Relaxed structures from a DFT study of interstitial H near the interface of amorphous HfO2 on amorphous In3GaZn2O8

They can include metastable forms and reference structures, such as a clean host or a free molecule. Learned potentials proposed many of the starting structures, and made any amorphous part.

A periodic cell (Ga10HHf40In30O160Zn20, charge -1), relaxed in r2SCAN:
261
Lattice="11 0 0 0 11 0 0 0 26.6804" pbc="T T T"
O 4.35 5.733 0.336
In 1.722 9.25 0.264
O 5.06 0.009 0.512
Ga 0.842 4.085 0.743
O 3.469 8.257 0.728
In 9.62 1.842 0.948
O 10.509 5.395 0.914
Zn 5.065 1.873 1.088
O 0.396 7.789 1.13
O 7.005 5.301 1.431
Zn 6.901 7.386 1.426
O 7.41 9.656 1.482
O 8.848 7.341 1.584
In 9.609 9.389 1.79
O 0.589 2.617 1.914
O 0.699 10.215 1.899
In 1.877 0.956 2.001
O 1.942 5.057 1.978
In 4.861 9.508 1.956
In 3.655 6.507 2.111
Zn 7.223 0.424 2.278
In 8.885 5.265 2.343
O 3.574 2.157 2.429
Ga 0.729 6.456 2.406
O 9.239 0.407 2.467
O 6.438 2.284 2.49
Zn 5.926 4.123 2.465
O 9.15 3.2 2.747
O 5.38 7.612 2.758
O 3.127 10.408 2.933
Zn 3.032 3.801 3.296
O 2.111 7.342 3.294
O 4.598 5.025 3.467
O 5.778 10.72 3.528
O 10.504 5.927 3.667
In 1.527 9.251 3.698
Zn 4.23 0.85 3.855
O 10.255 9.09 3.881
Zn 7.756 2.454 3.956
In 0.004 3.378 3.983
O 0.711 1.266 4.247
O 7.884 5.63 4.231
In 9.948 0.133 4.506
In 5.761 6.593 4.667
In 9.231 7.38 4.671
O 1.859 3.961 4.782
O 8.009 0.71 4.911
O 7.277 8.109 4.855
In 6.633 9.96 5.305
O 3.513 1.33 5.518
O 9.781 3.647 5.619
O 7.039 3.112 5.656
O 3.826 6.933 5.66
O 1.842 9.334 5.745
Ga 8.079 4.658 5.848
In 1.552 1.126 6.231
In 2.596 5.287 6.218
O 4.748 9.712 6.332
O 6.31 5.52 6.356
O 10.657 0.045 6.501
O 9.899 7.939 6.547
Ga 3.342 8.488 6.519
In 7.639 1.454 6.935
Zn 5.489 3.602 6.881
Ga 4.28 0.407 6.957
Zn 0.317 9.173 6.977
O 7.477 10.381 7.16
O 5.582 1.602 7.4
O 8.828 5.316 7.427
O 3.818 4.272 7.5
O 0.989 5.546 7.453
In 10.576 3.975 7.657
O 2.728 0.284 7.907
O 0.865 2.262 7.9
Ga 9.143 7.05 7.933
O 9.09 2.34 8.06
Zn 6.337 6.054 8.174
O 2.783 8.105 8.232
In 10.304 0.588 8.549
O 7.519 7.548 8.705
O 6.325 4.086 8.799
O 0.477 9.768 8.845
Zn 1.435 6.749 8.967
In 7.031 9.658 9.038
O 10.403 7.032 9.287
Zn 5.475 1.394 9.426
Zn 2.118 1.944 9.357
In 2.59 9.794 9.531
O 5.079 10.463 9.483
In 4.282 4.49 9.566
O 9.027 10.044 9.642
O 7.335 1.278 9.736
In 8.018 3.363 9.775
O 10.042 4.246 9.792
O 5.236 6.438 9.812
O 3.986 2.466 9.862
O 2.596 5.682 10.221
Ga 10.467 8.809 10.248
O 10.471 1.195 10.507
O 2.31 0.494 10.738
Ga 9.768 5.895 10.784
O 1.289 8.091 10.759
In 6.962 7.045 10.98
In 3.71 7.189 11.145
O 6.683 9.099 11.142
O 1.667 3.028 11.175
O 7.96 5.22 11.151
In 8.583 0.532 11.252
O 9.079 7.609 11.306
O 3.668 9.17 11.344
Ga 5.202 10.176 11.458
In 10.634 3.017 11.583
O 8.549 2.678 11.808
Zn 0.775 0.294 11.885
In 3.561 1.973 11.908
O 10.53 9.746 11.973
O 4.047 4.153 12.051
In 2 4.855 12.122
O 5.426 0.909 12.195
O 10.834 5.258 12.192
O 5.374 6.785 12.542
Zn 8.055 4.195 12.908
In 1.273 8.466 12.863
H 1.936 10.156 12.944
O 7.952 10.714 13.019
In 9.001 8.792 13.052
O 10.874 1.495 13.164
O 2.55 6.682 13.201
Ga 4.984 5.121 13.268
O 2.741 1.275 13.674
O 5.084 9.882 13.666
O 6.391 4.1 13.794
O 10.64 7.561 13.87
O 1.207 4.011 13.97
Zn 5.782 8.097 13.976
O 7.638 7.741 14.106
Hf 6.312 0.403 14.191
Zn 3.199 10.403 14.247
O 9.155 4.684 14.428
Hf 10.944 5.657 14.397
Zn 9.779 0.79 14.692
Hf 1.2 2.125 14.689
O 4.306 5.282 15.002
O 2.134 8.675 14.958
O 5.218 1.939 15.114
O 0.486 0.018 15.412
O 8.071 0.458 15.377
Hf 3.128 6.979 15.456
O 10.398 2.499 15.646
Zn 8.252 6.718 15.555
O 4.899 7.967 15.711
Hf 5.809 3.894 15.77
O 1.457 5.905 15.881
O 5.861 10.757 16.19
O 2.441 2.409 16.27
O 9.979 5.988 16.295
O 3.105 10.741 16.262
O 7.483 2.817 16.398
Hf 9.228 3.91 16.442
O 6.951 5.444 16.403
Hf 1.339 9.766 16.635
Hf 4.33 1.208 16.839
O 7.645 7.944 17.064
Hf 5.819 8.945 17.217
Hf 7.786 0.916 17.305
O 4.665 3.415 17.361
O 2.577 7.712 17.435
O 10.834 8.295 17.401
O 0.118 4.115 17.627
O 9.493 10.673 17.65
Hf 0.644 6.413 17.703
Hf 1.998 3.31 17.959
O 5.939 1.273 18.315
O 9.235 2.056 18.273
O 8.61 4.638 18.255
Hf 9.051 8.803 18.333
Hf 7.064 6.027 18.366
O 5.331 7.39 18.462
O 4.488 9.892 18.55
O 7.239 10.032 18.536
O 1.304 10.67 18.504
O 3.36 1.878 18.69
O 2.176 5.163 18.774
Hf 10.481 0.543 19.241
O 0.879 2.125 19.156
Hf 3.575 8.122 19.335
Hf 5.234 2.993 19.438
O 5.976 4.816 19.377
Hf 10.03 3.658 19.45
O 10.664 5.86 19.54
O 8.348 7.188 19.502
O 1.449 7.702 19.782
O 10.004 9.483 20.01
Hf 2.506 0.64 20.084
Hf 5.924 10.711 20.053
O 6.822 2.427 20.509
O 4.523 1.036 20.736
O 9.82 1.918 20.73
Hf 1.511 5.767 20.673
O 3.614 6.59 20.675
O 2.734 9.675 20.741
O 8.718 4.49 20.77
O 0.646 0.165 21.024
O 5.142 9.074 20.969
O 4.277 3.686 21.142
O 0.478 3.978 21.062
Hf 9.287 6.343 21.155
Hf 0.701 9.064 21.208
O 7.375 10.7 21.39
O 2.301 1.911 21.713
O 0.085 6.967 21.925
Hf 7.47 3.471 21.999
Hf 0.323 2.127 22.08
O 8.02 7.618 22.101
Hf 4.395 5.487 22.209
O 6.407 5.201 22.39
Hf 4.14 2.142 22.646
O 2.259 5.629 22.56
Hf 3.916 9.127 22.584
Hf 8.2 9.533 22.668
O 1.96 8.555 22.835
O 10.212 9.398 22.811
O 4.183 0.027 23.121
O 8.849 5.378 23.111
O 6.177 2.354 23.266
O 8.879 2.611 23.29
O 4.8 7.355 23.292
O 4.033 4.051 23.626
O 0.608 0.661 23.737
O 0.429 3.235 23.818
Hf 7.249 6.593 23.809
Hf 1.345 6.866 23.838
O 7.258 8.656 24.272
O 8.608 10.924 24.264
Hf 9.726 4.194 24.539
O 3.207 1.835 24.559
Hf 7.514 1.708 24.691
Hf 10.499 10.247 24.698
O 6.126 0.186 24.924
O 10.923 5.901 24.916
O 3.74 9.194 24.869
O 5.754 5.78 25.007
O 2.796 6.3 25.073
O 0.576 8.5 25.248
Hf 4.119 0.117 25.26
Hf 1.175 1.889 25.276
O 8.057 3.506 25.515
O 8.384 6.289 25.511
Hf 3.871 4.307 25.596
Hf 4.482 7.375 25.593
Hf 7.273 9.892 26.082
O 10.835 0.57 26.208
O 10.608 3.127 26.204
O 9.281 9.152 26.224
O 5.303 3.131 26.343
O 2.177 3.505 26.286
Zn 6.766 4.687 26.311
Hf 10.023 7.11 26.358
O 2.38 0.311 26.512
O 7.92 0.96 26.649
O 6.034 8.289 26.567

A periodic cell (Ga10HHf40In30O160Zn20, charge +1), relaxed in r2SCAN:
261
Lattice="11 0 0 0 11 0 0 0 26.6804" pbc="T T T"
O 4.343 5.728 0.329
In 1.725 9.25 0.274
O 5.065 10.998 0.526
Ga 0.839 4.072 0.747
O 3.473 8.251 0.735
O 10.514 5.386 0.914
In 9.629 1.823 0.955
Zn 5.056 1.871 1.071
O 0.407 7.777 1.132
O 6.99 5.292 1.435
Zn 6.909 7.39 1.431
O 7.43 9.634 1.481
O 8.858 7.33 1.601
In 9.628 9.38 1.804
O 0.57 2.608 1.916
O 0.714 10.194 1.932
In 1.868 0.944 2.018
O 1.937 5.026 2.009
In 4.856 9.493 1.97
In 3.659 6.487 2.11
Zn 7.22 0.405 2.25
In 8.876 5.251 2.328
O 3.557 2.159 2.403
Ga 0.734 6.445 2.408
O 9.236 0.395 2.488
O 6.393 2.25 2.53
Zn 5.919 4.104 2.466
O 9.123 3.186 2.764
O 5.384 7.595 2.771
O 3.136 10.403 2.968
Zn 3.015 3.78 3.316
O 2.122 7.313 3.31
O 4.587 5.004 3.483
O 5.807 10.688 3.545
O 10.518 5.88 3.67
Zn 4.294 0.878 3.788
In 1.569 9.223 3.75
O 10.288 9.075 3.909
Zn 7.742 2.391 3.964
In 10.971 3.414 3.965
O 0.692 1.293 4.241
O 7.896 5.615 4.23
In 9.969 0.121 4.52
In 5.774 6.565 4.658
In 9.246 7.36 4.665
O 1.852 3.855 4.849
O 7.286 8.072 4.909
O 8.029 0.668 4.966
In 6.658 9.932 5.331
O 3.527 1.389 5.432
O 7.058 3.065 5.673
O 9.794 3.665 5.652
O 3.869 6.879 5.749
Ga 8.082 4.631 5.837
O 1.876 9.168 5.821
In 1.558 1.361 6.186
In 2.617 5.238 6.22
O 6.304 5.458 6.337
O 4.75 9.709 6.347
O 10.726 0.091 6.521
O 9.889 7.967 6.545
Ga 3.406 8.434 6.594
Ga 4.252 0.433 6.832
Zn 5.484 3.56 6.834
In 7.633 1.42 6.976
Zn 0.307 9.207 6.956
O 7.475 10.345 7.222
O 5.564 1.552 7.413
O 8.784 5.344 7.441
O 0.995 5.57 7.432
O 3.804 4.168 7.497
In 10.547 4.019 7.67
O 2.717 0.388 7.82
O 0.853 2.335 7.929
Ga 9.115 7.096 7.92
O 9.081 2.329 8.102
Zn 6.456 6.021 8.129
O 2.988 8.106 8.422
In 10.354 0.6 8.56
O 6.355 4.035 8.777
O 7.526 7.582 8.754
O 0.528 9.751 8.865
Zn 1.371 6.684 8.967
In 7.041 9.704 9.118
O 10.367 7.03 9.273
Zn 5.394 1.292 9.415
Zn 2.093 2.067 9.39
In 2.639 9.984 9.421
In 4.354 4.425 9.537
O 4.908 10.363 9.624
O 7.266 1.145 9.688
O 5.339 6.374 9.731
In 8.029 3.358 9.753
O 10.056 4.259 9.816
O 9.087 10.029 9.758
O 3.981 2.432 9.905
O 2.681 5.641 10.146
Ga 10.525 8.783 10.262
O 10.45 1.228 10.519
In 3.747 7.398 10.525
O 2.276 0.518 10.74
O 1.286 7.884 10.707
Ga 9.784 5.917 10.783
In 6.972 7.057 11.027
In 8.543 0.599 11.234
O 1.639 3.027 11.184
O 7.991 5.268 11.162
O 6.606 9.09 11.161
O 9.164 7.663 11.352
In 10.612 3.05 11.647
O 3.469 9.12 11.601
Ga 5.1 10.12 11.601
O 8.495 2.708 11.757
Zn 0.743 0.374 11.867
In 3.545 1.949 11.959
In 2.05 4.877 12.033
O 4.034 4.091 12.08
O 10.85 9.642 12.095
O 5.4 0.895 12.23
O 10.873 5.31 12.196
O 5.251 6.818 12.448
In 1.49 8.383 12.722
Zn 8.081 4.239 12.91
In 9.037 8.865 13.037
O 8.037 10.735 13.013
O 10.785 1.483 13.169
Ga 4.985 5.156 13.2
O 2.136 6.465 13.453
O 2.587 0.956 13.557
O 5.192 9.851 13.654
O 6.404 4.16 13.753
O 1.21 3.835 13.929
Zn 5.809 8.011 13.946
O 7.685 7.673 14.001
O 10.64 7.654 14.077
Hf 6.338 0.435 14.218
O 9.298 4.558 14.372
Hf 0.131 5.505 14.377
Zn 3.393 10.363 14.371
Zn 9.76 0.717 14.716
Hf 1.179 1.958 14.722
O 2.252 8.764 14.669
O 4.315 5.329 14.949
H 10.73 8.026 14.97
O 5.193 1.959 15.058
O 8.056 0.402 15.399
Hf 3.104 6.969 15.387
O 0.468 10.905 15.385
Zn 8.291 6.714 15.522
O 10.434 2.394 15.706
Hf 5.819 3.924 15.727
O 4.873 7.982 15.655
O 1.531 5.798 15.948
O 2.461 2.408 16.223
O 10.039 5.966 16.203
O 5.809 10.78 16.157
O 7.491 2.812 16.328
O 6.964 5.463 16.346
O 3.1 10.766 16.294
Hf 9.262 3.877 16.411
Hf 1.389 9.759 16.718
Hf 4.344 1.255 16.841
O 7.644 7.96 17.006
Hf 5.801 8.943 17.178
Hf 7.786 0.942 17.321
O 4.687 3.423 17.317
O 2.479 7.849 17.277
O 10.785 8.304 17.295
O 0.11 4.121 17.608
Hf 0.63 6.424 17.695
O 9.482 10.712 17.659
Hf 1.994 3.338 17.913
O 8.624 4.674 18.187
O 5.941 1.292 18.307
O 9.207 2.096 18.271
Hf 7.078 6.037 18.326
Hf 9.027 8.834 18.312
O 5.301 7.399 18.407
O 4.489 9.905 18.515
O 7.219 10.039 18.497
O 1.286 10.687 18.491
O 3.356 1.916 18.674
O 2.175 5.186 18.741
O 0.877 2.145 19.122
Hf 10.466 0.582 19.249
O 5.978 4.84 19.329
Hf 5.24 3.024 19.439
Hf 10.027 3.692 19.44
Hf 3.613 8.158 19.386
O 10.665 5.887 19.508
O 8.338 7.213 19.471
O 1.481 7.726 19.725
O 10.019 9.487 19.973
Hf 5.893 10.706 20.027
Hf 2.496 0.693 20.093
O 6.82 2.453 20.504
O 4.512 1.039 20.722
O 9.81 1.958 20.721
O 8.687 4.528 20.719
Hf 1.518 5.787 20.659
O 3.619 6.588 20.665
O 2.711 9.72 20.733
O 5.074 9.04 20.902
O 0.627 0.196 21.012
O 0.47 4.004 21.041
O 4.286 3.697 21.136
Hf 9.282 6.368 21.139
Hf 0.698 9.084 21.191
O 7.33 10.655 21.372
O 2.293 1.938 21.718
O 0.095 6.991 21.88
Hf 7.492 3.484 22
Hf 0.309 2.154 22.094
O 8.018 7.624 22.093
Hf 4.397 5.495 22.221
O 6.41 5.201 22.39
O 2.256 5.638 22.545
Hf 3.901 9.136 22.596
Hf 4.15 2.15 22.651
Hf 8.197 9.537 22.673
O 1.959 8.566 22.821
O 10.212 9.409 22.792
O 4.195 0.033 23.118
O 8.861 5.371 23.083
O 6.19 2.357 23.256
O 8.899 2.613 23.286
O 4.799 7.37 23.277
O 4.033 4.051 23.622
O 0.6 0.674 23.732
O 0.44 3.253 23.822
Hf 7.261 6.586 23.808
Hf 1.352 6.871 23.837
O 7.271 8.647 24.274
O 8.611 10.922 24.266
Hf 9.726 4.205 24.548
O 3.214 1.835 24.562
Hf 7.518 1.707 24.692
Hf 10.507 10.246 24.695
O 6.131 0.187 24.934
O 10.932 5.908 24.909
O 3.742 9.196 24.862
O 5.757 5.79 25
O 2.803 6.301 25.059
O 0.586 8.501 25.246
Hf 4.124 0.116 25.267
Hf 1.177 1.887 25.278
O 8.049 3.507 25.504
O 8.405 6.261 25.502
Hf 3.864 4.303 25.595
Hf 4.486 7.377 25.595
Hf 7.283 9.882 26.084
O 10.845 0.555 26.212
O 10.602 3.115 26.201
O 9.291 9.141 26.224
O 5.303 3.133 26.34
O 2.173 3.506 26.288
Zn 6.76 4.686 26.308
Hf 10.033 7.109 26.357
O 2.386 0.308 26.52
O 6.04 8.283 26.568
O 7.921 0.957 26.661

A periodic cell (Ga10HHf40In30O160Zn20, charge +1), relaxed in HSE06:
261
Lattice="11 0 0 0 11 0 0 0 26.6804" pbc="T T T"
O 4.357 5.798 0.327
In 1.722 9.248 0.263
O 5.046 0.04 0.541
O 3.484 8.301 0.72
Ga 0.837 4.078 0.753
In 9.651 1.823 0.948
O 10.513 5.395 0.915
Zn 5.054 1.89 1.12
O 0.421 7.786 1.119
O 7.041 5.323 1.422
Zn 6.91 7.406 1.415
O 7.429 9.68 1.471
O 8.865 7.366 1.576
In 9.612 9.405 1.785
In 1.911 0.943 1.93
O 0.613 2.591 1.919
O 0.697 10.219 1.896
O 1.949 5.079 1.953
In 4.846 9.535 1.964
In 3.653 6.545 2.095
Zn 7.209 0.42 2.301
In 8.903 5.274 2.344
Zn 5.92 4.145 2.401
Ga 0.735 6.461 2.403
O 9.237 0.417 2.473
O 3.561 2.15 2.464
O 6.452 2.299 2.491
O 5.376 7.641 2.749
O 9.184 3.214 2.761
O 3.103 10.413 2.94
Zn 3.021 3.835 3.255
O 2.114 7.363 3.282
O 4.603 5.053 3.427
O 5.748 10.718 3.558
O 10.493 5.98 3.651
In 1.511 9.255 3.687
Zn 4.182 0.845 3.888
Zn 7.76 2.471 3.936
O 10.245 9.104 3.888
In 0.004 3.339 3.995
O 7.899 5.637 4.238
O 0.649 1.274 4.333
In 9.918 0.125 4.505
In 5.742 6.599 4.629
In 9.207 7.394 4.633
O 1.833 4.019 4.73
O 7.979 0.69 4.899
O 7.257 8.111 4.86
In 6.593 9.938 5.319
O 3.463 1.27 5.574
O 7.022 3.121 5.644
O 9.783 3.694 5.622
O 3.796 6.937 5.676
Ga 8.067 4.661 5.847
O 1.796 9.351 5.753
In 2.554 5.296 6.179
In 1.514 0.979 6.261
O 6.306 5.555 6.316
O 4.729 9.694 6.385
O 9.869 7.81 6.549
Ga 3.3 8.493 6.517
O 10.58 10.976 6.526
Zn 5.455 3.616 6.837
In 7.59 1.437 6.859
Ga 4.265 0.391 7.005
Zn 0.228 9.119 6.96
O 7.418 10.38 7.198
O 5.568 1.6 7.428
O 3.778 4.284 7.452
O 8.762 5.176 7.537
O 0.979 5.475 7.476
In 10.598 3.898 7.613
O 0.813 2.164 7.906
Ga 9.12 6.936 7.937
O 2.716 0.218 7.961
O 9.034 2.282 8.007
Zn 6.199 6.127 8.11
O 2.729 8.092 8.23
In 10.226 0.565 8.554
O 6.221 4.17 8.72
O 7.512 7.489 8.713
O 0.355 9.732 8.865
Zn 1.429 6.686 8.97
In 6.993 9.55 9.041
Zn 2.116 1.891 9.335
O 10.37 6.98 9.3
Zn 5.483 1.427 9.455
In 8.009 3.586 9.505
In 4.217 4.466 9.505
In 2.475 9.724 9.548
O 5.163 10.5 9.563
O 8.916 10.092 9.745
O 10.022 4.193 9.815
O 5.204 6.428 9.817
O 3.939 2.458 9.877
O 7.265 1.727 9.993
O 2.605 5.655 10.257
Ga 10.405 8.78 10.262
O 10.328 1.219 10.509
O 2.259 0.423 10.733
O 1.267 8.047 10.72
Ga 9.789 5.886 10.802
In 6.949 6.976 10.985
O 7.985 5.169 11.144
O 6.582 8.979 11.131
In 8.426 0.646 11.242
O 1.621 2.964 11.162
In 3.739 7.166 11.158
O 9.088 7.617 11.319
O 3.569 9.155 11.425
Ga 5.164 10.123 11.498
In 10.598 3.01 11.589
Zn 0.679 0.325 11.766
In 3.5 1.899 11.92
O 3.994 4.043 12.127
In 2 4.766 12.121
O 10.707 9.658 12.051
O 5.364 0.874 12.221
O 10.845 5.223 12.186
O 8.688 2.524 12.425
O 5.374 6.705 12.546
In 1.249 8.313 12.797
Zn 7.996 4.251 12.937
O 7.933 10.66 12.955
O 10.98 1.449 13.14
In 9.038 8.816 13.069
O 2.575 6.607 13.15
Ga 4.928 5.062 13.287
O 2.636 1.028 13.627
O 5.16 9.833 13.644
O 6.353 4.096 13.836
O 10.638 7.494 13.856
O 1.201 3.939 13.972
Zn 5.841 8.043 13.962
Zn 9.279 1.59 14.112
O 7.692 7.728 14.087
Hf 6.311 0.419 14.179
Zn 3.362 10.363 14.324
Hf 10.947 5.6 14.395
O 9.124 4.72 14.467
O 2.201 8.781 14.642
Hf 1.167 2.034 14.703
O 4.289 5.304 15.021
O 5.21 1.936 15.137
O 8.074 0.644 15.259
Hf 3.135 7.004 15.321
O 10.349 2.501 15.558
Zn 8.275 6.703 15.551
O 0.501 10.984 15.603
O 4.891 7.978 15.678
Hf 5.802 3.913 15.812
O 1.481 5.949 15.808
H 10.627 0.111 16.004
O 5.932 10.754 16.166
O 2.448 2.338 16.256
O 10.019 5.979 16.299
O 3.166 10.685 16.296
O 7.474 2.866 16.435
O 6.953 5.462 16.42
Hf 9.237 3.929 16.48
Hf 1.515 9.635 16.832
Hf 4.358 1.203 16.866
O 7.672 7.953 17.054
Hf 7.815 0.938 17.24
Hf 5.843 8.938 17.192
O 2.535 7.83 17.261
O 4.608 3.416 17.362
O 10.857 8.296 17.417
O 0.169 4.099 17.583
O 9.522 10.707 17.591
Hf 0.656 6.389 17.657
Hf 2.075 3.312 17.926
O 9.273 2.088 18.226
O 5.979 1.29 18.3
O 8.665 4.684 18.26
Hf 9.07 8.831 18.33
Hf 7.101 6.05 18.374
O 5.367 7.409 18.458
O 4.541 9.906 18.526
O 7.272 10.053 18.504
O 1.352 10.633 18.541
O 3.396 1.871 18.698
O 2.2 5.198 18.704
O 0.931 2.12 19.113
Hf 10.504 0.582 19.234
O 6.013 4.807 19.327
Hf 10.091 3.683 19.443
Hf 5.27 2.999 19.462
O 10.726 5.886 19.513
O 8.397 7.218 19.497
Hf 3.711 8.161 19.471
O 1.579 7.747 19.779
O 10.049 9.535 19.974
Hf 5.943 10.725 20.02
Hf 2.532 0.69 20.129
O 6.858 2.437 20.514
Hf 1.572 5.796 20.641
O 4.555 1.043 20.739
O 9.86 1.95 20.694
O 3.683 6.541 20.667
O 8.763 4.503 20.752
O 2.761 9.739 20.787
O 5.104 9.043 20.916
O 0.66 0.207 21.015
O 0.532 3.993 21.023
Hf 9.334 6.353 21.148
O 4.339 3.693 21.167
Hf 0.742 9.096 21.197
O 7.354 10.642 21.378
O 2.329 1.941 21.739
O 0.139 6.994 21.876
Hf 7.512 3.494 21.999
Hf 0.341 2.157 22.089
O 8.069 7.613 22.098
Hf 4.425 5.496 22.263
O 6.443 5.217 22.394
O 2.285 5.648 22.541
Hf 3.926 9.163 22.625
Hf 4.185 2.159 22.673
Hf 8.238 9.527 22.662
O 1.987 8.576 22.833
O 10.252 9.408 22.789
O 4.235 0.055 23.137
O 8.891 5.378 23.085
O 6.223 2.367 23.264
O 8.927 2.624 23.271
O 4.817 7.388 23.28
O 0.623 0.687 23.723
O 4.061 4.05 23.655
O 0.45 3.26 23.821
Hf 7.295 6.594 23.806
Hf 1.371 6.876 23.827
O 8.644 10.916 24.241
O 7.312 8.652 24.264
O 3.234 1.836 24.579
Hf 9.741 4.222 24.552
Hf 7.568 1.702 24.67
Hf 10.538 10.257 24.685
O 10.957 5.92 24.913
O 3.767 9.218 24.853
O 6.16 0.204 24.952
O 5.778 5.815 24.998
O 2.831 6.318 25.047
O 0.607 8.515 25.24
Hf 4.15 0.132 25.281
Hf 1.191 1.91 25.264
O 8.055 3.512 25.475
O 8.437 6.252 25.489
Hf 3.859 4.354 25.62
Hf 4.514 7.406 25.59
Hf 7.323 9.901 26.074
O 10.868 0.578 26.19
O 10.611 3.127 26.21
O 9.321 9.16 26.219
O 2.176 3.519 26.289
Zn 6.783 4.696 26.298
O 5.272 3.22 26.443
Hf 10.047 7.117 26.364
O 2.392 0.301 26.514
O 6.063 8.318 26.549
O 7.979 0.966 26.62
